Relaxed crystal structures

SrCd2P2 (P-3m1), relaxed in r2SCAN+rVV10:
{"group": "P-3m1", "cell": {"a": 4.336, "c": 7.253}, "sites": [["Sr", "1a", 0, 0, 0], ["Cd", "2d", "1/3", "2/3", 0.3654], ["P", "2d", "1/3", "2/3", 0.7468]]}

PrCd3P3 (P63/mmc), relaxed in r2SCAN+rVV10:
{"group": "P6_3/mmc", "cell": {"a": 4.278, "c": 21.016}, "sites": [["Pr", "2a", 0, 0, 0], ["Cd", "2c", "1/3", "2/3", 0.25], ["Cd", "4f", "1/3", "2/3", 0.6274], ["P", "2d", "1/3", "2/3", 0.75], ["P", "4f", "1/3", "2/3", 0.0794]]}
